Relaxed surfaces of ZnBe4Se5 (I-4m2)

Miller indices refer to the conventional cell with roughly a = 3.7 Å, c = 26.4 Å. A slab's termination, or an adsorbate's site, needn't be the most stable one. Unless it was free, the lattice is the bulk crystal's, which may come from another functional.

A (1 1 10) slab (24 Be, 30 Se and 6 Zn atoms), relaxed in r2SCAN:
60
Lattice="5.2484 0 0 0 18.6419 0 0 0 23.5669" pbc="T T F"
Se 1.453 18.636 6.703
Se 1.157 4.144 7.008
Se 1.355 14.953 7.015
Se 1.291 7.708 7.147
Se 1.32 11.319 7.138
Zn 2.306 2.106 7.382
Be 2.382 16.814 7.447
Be 2.289 5.871 7.642
Be 2.358 13.142 7.629
Be 2.332 9.507 7.698
Zn 0.14 0.201 8.739
Se 4.064 16.811 8.807
Be 0.046 4.03 8.941
Be 0.098 14.965 8.861
Se 4.014 2.195 9.036
Se 3.962 5.842 9.041
Be 0.044 7.666 8.997
Be 0.076 11.313 8.992
Se 4.025 13.144 9.022
Se 3.999 9.495 9.085
Se 1.398 14.955 10.723
Se 1.358 3.987 10.818
Zn 2.723 16.982 10.833
Se 1.372 0.344 10.868
Be 2.695 2.155 10.872
Be 2.661 5.82 10.887
Se 1.346 7.648 10.871
Be 2.676 9.474 10.926
Se 1.369 11.305 10.869
Be 2.701 13.131 10.871
Be 0.052 3.97 12.641
Be 0.077 0.312 12.696
Se 3.994 2.138 12.698
Se 3.97 5.796 12.696
Be 0.036 7.624 12.68
Se 3.983 9.457 12.749
Be 0.071 11.289 12.695
Se 3.996 13.1 12.699
Zn 0.099 15.104 12.734
Se 4.023 17.131 12.844
Se 1.401 0.3 14.545
Se 1.375 3.949 14.481
Se 1.338 7.602 14.526
Se 1.39 11.249 14.531
Be 2.701 2.131 14.575
Be 2.668 5.778 14.57
Be 2.671 9.414 14.626
Be 2.722 17.121 14.706
Zn 2.764 13.243 14.827
Se 1.44 15.274 14.76
Be 4.982 0.302 15.938
Be 4.956 3.936 15.869
Be 4.914 7.572 15.925
Be 5.006 15.271 16.12
Zn 4.93 11.338 16.185
Se 3.944 2.125 16.428
Se 3.915 5.736 16.42
Se 3.782 9.3 16.559
Se 3.979 17.132 16.552
Se 4.077 13.449 16.864

A (100) slab (24 Be, 30 Se and 6 Zn atoms), relaxed in r2SCAN:
60
Lattice="3.7112 0 0 0 26.4847 0 0 0 23.218" pbc="T T F"
Se 1.856 11.655 6.736
Se 1.856 1.681 6.77
Se 1.856 6.689 6.929
Se 1.856 17.263 6.945
Se 1.856 22.3 6.854
Zn 0 0.36 7.299
Be 0 10.726 7.395
Be 0 21.333 7.422
Be 0 5.698 7.457
Be 0 16.279 7.486
Se 0 24.884 8.647
Be 1.856 2.758 8.711
Zn 1.856 13.096 8.692
Be 1.856 23.603 8.662
Se 0 4.039 8.845
Be 1.856 7.872 8.818
Be 1.856 18.466 8.824
Se 0 9.152 8.901
Se 0 14.642 8.899
Se 0 19.743 8.886
Se 1.856 1.458 10.573
Se 1.856 22.39 10.609
Zn 0 26.386 10.599
Be 0 5.298 10.713
Se 1.856 6.59 10.694
Se 1.856 11.675 10.707
Se 1.856 17.207 10.713
Be 0 21.098 10.686
Be 0 10.415 10.769
Be 0 15.914 10.773
Be 1.856 2.672 12.445
Be 1.856 23.658 12.449
Se 0 3.965 12.505
Be 1.856 7.856 12.532
Be 1.856 18.541 12.505
Se 0 19.833 12.524
Se 0 24.918 12.511
Se 0 9.148 12.609
Zn 1.856 13.144 12.619
Se 0 14.701 12.645
Se 1.856 1.4 14.319
Se 1.856 6.5 14.332
Se 1.856 22.395 14.317
Be 0 5.223 14.394
Se 1.856 17.281 14.373
Be 0 21.114 14.4
Be 0 16 14.507
Zn 0 26.338 14.526
Be 0 10.361 14.556
Se 1.856 11.642 14.571
Be 1.856 3.036 15.732
Be 1.856 8.091 15.796
Be 1.856 18.94 15.761
Be 1.856 23.968 15.823
Zn 1.856 13.602 15.919
Se 0 4.021 16.273
Se 0 19.932 16.289
Se 0 9.058 16.364
Se 0 14.923 16.448
Se 0 24.898 16.482

A (101) slab (12 Be, 15 Se and 3 Zn atoms), relaxed in r2SCAN with the first 10 atoms held:
30
Lattice="3.7112 0 0 -1.8556 13.3717 0 0 0 24.3637" pbc="T T F"
Be 1.856 1.998 10.645
Se 0 3.262 10.822
Be 1.856 7.046 11.353
Se 0 8.307 11.529
Zn 1.856 12.342 12.095
Se 1.856 0.497 12.309
Be 0 4.266 12.837
Se 1.856 5.527 13.014
Be 0 9.314 13.544
Se 1.856 10.557 13.718
Se 0 3.905 7.047
Be 1.856 2.89 7.403
Se 0 8.819 7.738
Be 1.856 7.779 8.145
Se 1.856 1.025 8.519
Zn 1.856 12.983 8.785
Be 0 4.769 9.158
Se 1.856 6.001 9.357
Be 0 9.731 9.786
Se 1.856 11.01 9.964
Se 0 2.713 14.444
Be 1.856 1.407 14.454
Be 1.856 6.543 15.096
Se 0 7.806 15.185
Zn 1.856 11.915 15.936
Se 1.856 0.032 16.09
Be 0 4.143 16.077
Se 1.856 5.051 16.735
Be 0 9.261 16.853
Se 1.856 10.074 17.584

A (118) slab (40 Be, 50 Se and 10 Zn atoms), relaxed in r2SCAN with the first 40 atoms held:
100
Lattice="10.4969 0 0 2.6242 16.898 0 0 0 24.2225" pbc="T T F"
Se 3.936 14.385 10.21
Se 9.185 14.385 10.21
Be 5.248 12.57 10.445
Be 10.497 12.57 10.445
Se 3.936 10.771 10.694
Se 9.185 10.771 10.694
Se 3.936 6.724 10.835
Se 9.185 6.724 10.835
Zn 5.248 8.747 10.764
Zn 10.497 8.747 10.764
Be 5.248 4.925 11.083
Be 10.497 4.925 11.083
Se 3.936 3.109 11.318
Se 9.185 3.109 11.318
Be 5.248 1.296 11.555
Be 10.497 1.296 11.555
Se 6.561 16.381 11.792
Se 11.809 16.381 11.792
Be 2.624 14.568 12.029
Be 7.873 14.568 12.029
Se 6.561 12.755 12.267
Se 11.809 12.755 12.267
Be 2.624 10.939 12.502
Be 7.873 10.939 12.502
Zn 2.624 7.117 12.821
Zn 7.873 7.117 12.821
Se 6.561 9.141 12.75
Se 11.809 9.141 12.75
Se 1.312 5.094 12.891
Se 6.561 5.094 12.891
Be 2.624 3.295 13.139
Be 7.873 3.295 13.139
Se 1.312 1.479 13.375
Se 6.561 1.479 13.375
Be 5.248 16.564 13.612
Be 10.497 16.564 13.612
Se 3.936 14.751 13.849
Se 9.185 14.751 13.849
Be 5.248 12.938 14.086
Be 10.497 12.938 14.086
Se 3.429 6.233 7.089
Se 9.512 6.237 7.164
Se 8.985 2.537 7.587
Se 3.826 2.635 7.607
Be 1.152 6.32 7.813
Be 10.017 4.335 7.928
Be 4.651 4.591 7.909
Se 6.496 15.982 8.078
Se 11.727 15.959 8.078
Be 4.889 0.944 8.393
Be 10.11 0.911 8.399
Se 11.537 12.515 8.432
Se 6.326 12.476 8.479
Se 6.578 8.384 8.656
Se 1.387 8.495 8.721
Be 7.489 14.242 8.84
Be 2.245 14.25 8.839
Be 7.993 6.664 8.922
Be 3.11 7.193 8.924
Zn 7.483 10.498 9.029
Zn 2.313 10.673 8.996
Se 6.504 4.802 9.174
Se 1.213 4.611 9.293
Be 7.807 2.933 9.442
Be 2.631 2.874 9.456
Se 1.31 1.081 9.749
Se 6.557 1.101 9.768
Be 5.263 16.18 9.926
Be 10.512 16.185 9.936
Se 3.96 11.117 14.306
Se 9.198 11.116 14.309
Be 5.278 9.304 14.604
Be 10.512 9.307 14.605
Se 3.987 7.473 14.794
Se 9.221 7.473 14.805
Se 3.9 3.443 14.931
Zn 10.49 5.399 15.002
Zn 5.34 5.453 15.011
Se 9.113 3.377 15.09
Be 5.328 1.527 15.169
Be 12.748 14.895 15.227
Be 10.574 1.536 15.291
Be 7.58 14.793 15.279
Se 6.531 16.693 15.381
Se 11.76 16.751 15.488
Be 7.527 11.244 15.686
Be 2.273 11.291 15.662
Se 11.73 13.142 15.946
Se 6.486 13.111 15.98
Be 2.298 7.676 16.132
Be 7.543 7.602 16.162
Se 6.523 9.497 16.447
Se 11.772 9.547 16.431
Zn 7.215 3.631 16.625
Zn 2.171 3.93 16.628
Be 3.577 1.61 16.672
Se 1.274 6.015 17.034
Se 6.563 5.89 17.056
Se 1.455 1.78 17.206
Se 5.816 1.781 17.278
